Relaxed surfaces of Cu2Nb8O21 (C2/m)

Miller indices refer to the conventional cell with roughly a = 10.5 Å, b = 6.4 Å, c = 10.2 Å, beta = 100.2°. A slab's termination, or an adsorbate's site, needn't be the most stable one. Unless it was free, the lattice is the bulk crystal's, which may come from another functional.

A (010) slab (8 Cu, 32 Nb and 84 O atoms), relaxed in r2SCAN:
124
Lattice="10.1928 0 0 1.882 10.405 0 0 0 27.6415" pbc="T T F"
O 8.059 4.832 7.835
O 4.016 5.573 7.835
O 7.502 1.587 7.875
O 9.941 2.901 7.869
O 2.134 7.504 7.869
O 4.572 8.818 7.875
Cu 0 0 8.447
O 5.096 0 8.543
O 1.589 0.753 8.561
O 3.29 2.381 8.615
O 8.785 8.024 8.615
O 10.486 9.652 8.561
Nb 8.111 3.22 8.825
O 5.912 3.554 8.796
O 6.163 6.851 8.796
Nb 3.964 7.185 8.825
Nb 6.936 0.186 9.029
Nb 1.198 2.727 9.048
Nb 4.2 4.021 9.032
Nb 7.875 6.384 9.032
Nb 10.877 7.678 9.048
Nb 5.139 10.218 9.029
O 1.96 4.379 9.22
O 10.114 6.026 9.22
O 7.239 1.741 10.216
O 9.612 2.832 10.194
O 2.462 7.573 10.194
O 4.835 8.664 10.216
O 7.795 4.667 10.264
O 4.279 5.738 10.264
Cu 0.941 5.202 10.711
Cu 0 0 10.785
O 3.38 0.453 10.913
O 8.695 9.952 10.913
O 1.546 2.229 11.031
O 3.908 3.536 11.013
O 8.167 6.869 11.013
O 10.529 8.176 11.031
O 9.212 0.928 12.241
Nb 7.011 1.277 12.201
Nb 3.176 2.074 12.235
Nb 10.016 2.67 12.202
Nb 4.162 5.235 12.196
Nb 7.913 5.17 12.196
Nb 2.059 7.735 12.202
Nb 8.899 8.331 12.235
Nb 5.063 9.128 12.201
O 2.862 9.477 12.241
O 5.289 1.693 12.289
O 7.944 3.099 12.282
O 9.909 4.671 12.268
O 2.165 5.734 12.268
O 4.13 7.306 12.282
O 6.786 8.711 12.289
O 6.037 5.202 12.378
O 3.205 0.469 13.338
O 1.526 2.457 13.346
O 10.548 7.948 13.346
O 8.87 9.936 13.338
O 3.816 3.574 13.369
O 8.259 6.831 13.369
Cu 0 0 13.803
Cu 0.941 5.202 13.838
O 7.318 1.629 14.272
O 9.607 2.746 14.296
O 7.929 4.733 14.304
O 4.146 5.672 14.304
O 2.467 7.659 14.296
O 4.757 8.776 14.272
O 5.096 0 15.264
Nb 3.221 0.032 15.446
O 1.224 0.531 15.374
O 3.19 2.104 15.36
Nb 1.118 2.532 15.44
Nb 7.958 3.129 15.407
O 5.845 3.509 15.352
Nb 4.122 3.925 15.44
O 1.921 4.275 15.401
O 10.153 6.13 15.401
Nb 7.952 6.48 15.44
O 6.23 6.896 15.352
Nb 4.117 7.276 15.407
Nb 10.957 7.873 15.44
O 8.885 8.301 15.36
O 10.85 9.874 15.374
Nb 8.854 10.373 15.446
O 7.226 1.667 16.628
O 9.588 2.973 16.61
O 2.487 7.432 16.61
O 4.849 8.738 16.628
O 7.754 4.75 16.729
O 4.321 5.655 16.729
Cu 0 0 16.93
Cu 0.941 5.202 16.856
O 3.338 0.536 17.378
O 1.521 2.371 17.448
O 3.894 3.462 17.425
O 8.18 6.943 17.425
O 10.553 8.034 17.448
O 8.736 9.869 17.378
O 9.174 0.824 18.421
O 2.901 9.581 18.421
Nb 6.934 1.182 18.61
Nb 9.936 2.475 18.594
Nb 4.198 5.016 18.613
Nb 7.877 5.389 18.613
Nb 2.139 7.93 18.594
Nb 5.141 9.223 18.61
O 5.222 1.649 18.846
Nb 3.023 1.982 18.816
Nb 9.052 8.423 18.816
O 6.853 8.756 18.846
O 7.844 2.821 19.027
O 4.231 7.584 19.027
O 9.545 4.449 19.08
O 6.037 5.202 19.099
O 2.53 5.956 19.08
Cu 0.941 5.202 19.194
O 3.075 0.371 19.807
O 1.193 2.301 19.772
O 3.631 3.615 19.767
O 8.443 6.79 19.767
O 10.882 8.104 19.772
O 9 10.034 19.807

A (010) slab (8 Cu, 32 Nb and 84 O atoms), relaxed in r2SCAN with the first 48 atoms held:
124
Lattice="10.1928 0 0 1.882 10.405 0 0 0 27.2335" pbc="T T F"
Nb 3.207 0.015 12.217
O 5.096 0 12.217
O 1.217 0.528 12.217
O 3.186 2.11 12.217
Nb 1.12 2.545 12.217
Nb 7.982 3.13 12.217
O 5.834 3.504 12.217
Nb 4.119 3.951 12.217
O 1.887 4.286 12.217
O 10.187 6.119 12.217
Nb 7.956 6.454 12.217
O 6.241 6.901 12.217
Nb 4.093 7.275 12.217
Nb 10.955 7.86 12.217
O 8.889 8.295 12.217
O 10.857 9.877 12.217
Nb 8.868 10.39 12.217
O 7.3 1.643 13.399
O 9.608 2.812 13.376
O 7.867 4.723 13.411
O 4.207 5.682 13.411
O 2.467 7.593 13.376
O 4.774 8.762 13.399
Cu 0 0 13.823
Cu 0.941 5.202 13.827
O 3.266 0.479 14.239
O 8.808 9.926 14.239
O 1.526 2.39 14.273
O 3.833 3.56 14.251
O 8.241 6.845 14.251
O 10.549 8.015 14.273
O 9.246 0.917 15.433
Nb 7.015 1.252 15.433
O 5.3 1.698 15.433
Nb 3.152 2.072 15.433
Nb 10.014 2.658 15.433
O 7.948 3.093 15.433
O 9.916 4.674 15.433
Nb 4.147 5.218 15.433
O 6.037 5.202 15.433
Nb 7.927 5.187 15.433
O 2.158 5.731 15.433
O 4.127 7.312 15.433
Nb 2.061 7.747 15.433
Nb 8.923 8.333 15.433
O 6.775 8.707 15.433
Nb 5.06 9.153 15.433
O 2.828 9.488 15.433
Cu 1.547 1.072 7.143
O 10.341 2.191 7.061
O 3.125 0.363 7.716
O 3.622 3.66 7.845
O 8.424 6.784 7.839
O 10.863 8.094 7.827
O 9.005 10.025 7.797
Cu 11.129 5.221 8.462
O 2.515 5.995 8.455
O 7.828 2.811 8.618
O 6.017 5.204 8.556
O 9.546 4.483 8.678
O 4.291 7.476 8.737
O 5.286 1.641 8.792
Nb 9.845 2.43 8.797
Nb 9.061 8.404 8.81
O 6.831 8.768 8.771
Nb 3.341 2.015 8.866
Nb 7.03 1.104 9.049
Nb 4.185 5.107 9.029
Nb 7.866 5.425 9.036
Nb 2.098 7.905 9.035
O 2.913 9.558 9.027
Nb 5.124 9.182 9.057
O 9.133 0.766 9.238
O 1.541 2.457 9.662
O 10.556 8.005 10.144
O 3.336 0.523 10.217
O 3.953 3.509 10.195
O 8.166 6.952 10.187
O 8.758 9.846 10.221
Cu 0.069 0.109 10.66
Cu 10.692 4.834 10.801
O 7.789 4.744 10.927
O 4.245 5.688 10.927
O 7.272 1.652 11.011
O 9.647 2.945 11.024
O 2.477 7.544 11.023
O 4.821 8.747 11.009
O 3.324 0.484 16.629
O 1.542 2.376 16.554
O 3.878 3.523 16.611
O 8.197 6.881 16.612
O 10.534 8.03 16.559
O 8.751 9.922 16.631
Cu 0.941 5.205 17.05
Cu 10.19 0 17.18
O 7.248 1.699 17.413
O 9.593 2.802 17.444
O 7.846 4.704 17.394
O 4.228 5.7 17.393
O 2.483 7.604 17.445
O 4.827 8.708 17.412
O 1.93 4.259 18.487
O 10.145 6.145 18.49
Nb 7.007 0.123 18.601
O 1.345 0.602 18.581
Nb 1.11 2.59 18.616
Nb 4.115 3.984 18.619
Nb 7.959 6.421 18.618
Nb 10.963 7.814 18.616
O 10.727 9.804 18.586
Nb 5.067 10.284 18.601
Nb 8.082 3.19 18.81
O 5.835 3.525 18.821
O 6.238 6.881 18.821
Nb 3.992 7.216 18.81
O 5.096 0 18.914
O 3.204 2.209 19.02
O 8.869 8.194 19.021
O 7.47 1.531 19.763
O 9.852 2.845 19.778
O 8.04 4.839 19.781
O 4.033 5.565 19.78
O 2.224 7.559 19.778
O 4.603 8.876 19.763

A (310) slab (8 Cu, 32 Nb and 84 O atoms), relaxed in r2SCAN:
124
Lattice="10.1928 0 0 0.941 10.9623 0 0 0 26.7016" pbc="T T F"
O 10.629 9.584 7.311
O 2.239 4.166 7.478
O 7.219 10.015 7.453
O 1.773 0.627 7.737
O 6.39 7.498 7.856
O 10.156 2.839 8.138
Nb 8.956 10.266 8.074
O 6.041 3.968 8.18
Cu 9.473 4.635 8.245
O 7.641 1.295 8.339
O 10.651 6.237 8.254
Nb 2.194 2.48 8.442
O 4.004 2.215 8.527
O 4.077 6.023 8.515
Nb 1.996 9.996 8.533
O 4.408 9.572 8.578
Nb 2.177 5.692 8.748
Nb 5.955 5.994 8.829
Cu 9.524 7.587 8.999
Nb 6.077 9.283 9.037
Nb 6.01 2.337 9.061
O 2.147 8.128 9.122
O 9.618 0.079 9.178
O 8.014 5.606 9.215
O 8.47 9.14 9.474
Nb 9.365 2.019 9.604
O 5.546 0.362 9.701
O 2.085 4.026 9.829
O 1.253 1.715 10.027
O 7.677 2.964 10.1
O 5.886 7.514 10.146
O 2.328 10.152 10.441
O 6.019 5.005 10.649
O 1.963 6.246 10.716
O 5.307 2.523 10.843
O 9.841 3.706 10.767
Nb 8.132 4.855 11.021
Cu 9.308 10.29 11.131
O 10.231 8.481 11.182
O 5.977 9.626 11.179
Nb 2.197 8.242 11.326
O 9.548 1.073 11.515
Nb 1.282 4.578 11.644
Nb 5.079 0.633 11.723
O 3.913 8.068 11.737
O 3.232 0.727 11.75
O 9.836 5.769 11.791
O 7.716 6.736 11.799
Nb 1.263 0.753 11.853
O 3.402 4.407 11.951
Nb 6.079 7.899 12.133
Nb 5.136 4.163 12.247
O 7.078 0.448 12.264
O 1.416 2.74 12.39
O 7.331 4.021 12.567
Nb 9.433 7.598 12.645
Cu 8.239 2.138 12.659
O 1.974 9.863 12.718
O 5.39 6.138 12.834
O 7.718 8.748 12.933
O 1.334 7.387 13.038
O 5.101 2.266 13.134
O 1.327 4.845 13.567
O 6.036 10.685 13.663
O 9.845 9.324 13.768
O 1.039 0.973 13.868
Cu 8.382 4.973 14.043
O 5.396 8.21 13.984
O 9.291 3.089 14.134
Nb 8.129 10.475 14.056
O 5.013 4.37 14.311
O 9.544 6.662 14.437
Nb 1.293 2.948 14.455
Nb 1.291 10.174 14.569
O 3.027 2.703 14.75
Nb 5.166 6.357 14.849
O 8.906 0.375 14.902
O 6.785 1.341 14.911
O 3.197 6.384 14.952
Nb 1.35 6.477 14.978
O 3.457 10.005 14.964
Nb 5.147 2.533 15.057
O 7.074 6.038 15.186
Nb 5.173 9.831 15.376
O 1.392 8.447 15.523
O 7.332 9.592 15.52
Cu 8.254 7.783 15.57
Nb 8.49 2.256 15.681
O 6.781 3.404 15.934
O 1.122 4.588 15.859
O 4.466 0.865 15.985
O 0.41 2.106 16.053
O 5.042 7.921 16.261
O 8.944 4.147 16.602
O 1.484 10.559 16.555
O 5.176 5.396 16.674
O 4.343 3.085 16.873
O 0.882 6.748 17.001
Nb 7.257 5.092 17.097
O 9.093 8.933 17.227
O 8.608 1.505 17.486
O 7.004 7.032 17.523
Nb 0.419 4.773 17.641
O 5.223 9.945 17.58
Nb 1.293 8.79 17.665
Cu 8.039 10.486 17.703
Nb 0.474 1.117 17.873
Nb 4.252 1.419 17.954
O 2.962 8.501 18.124
O 2.352 1.088 18.187
O 2.425 4.896 18.174
Nb 5.374 8.077 18.168
Nb 4.235 4.63 18.26
O 5.971 0.874 18.447
O 8.981 5.815 18.363
Cu 7.148 2.476 18.457
O 0.388 3.142 18.522
O 6.466 4.272 18.563
Nb 8.606 7.807 18.628
O 0.98 10.575 18.846
O 4.656 6.483 18.964
O 4.19 2.944 19.224
O 10.344 8.058 19.249
O 6.934 8.489 19.39
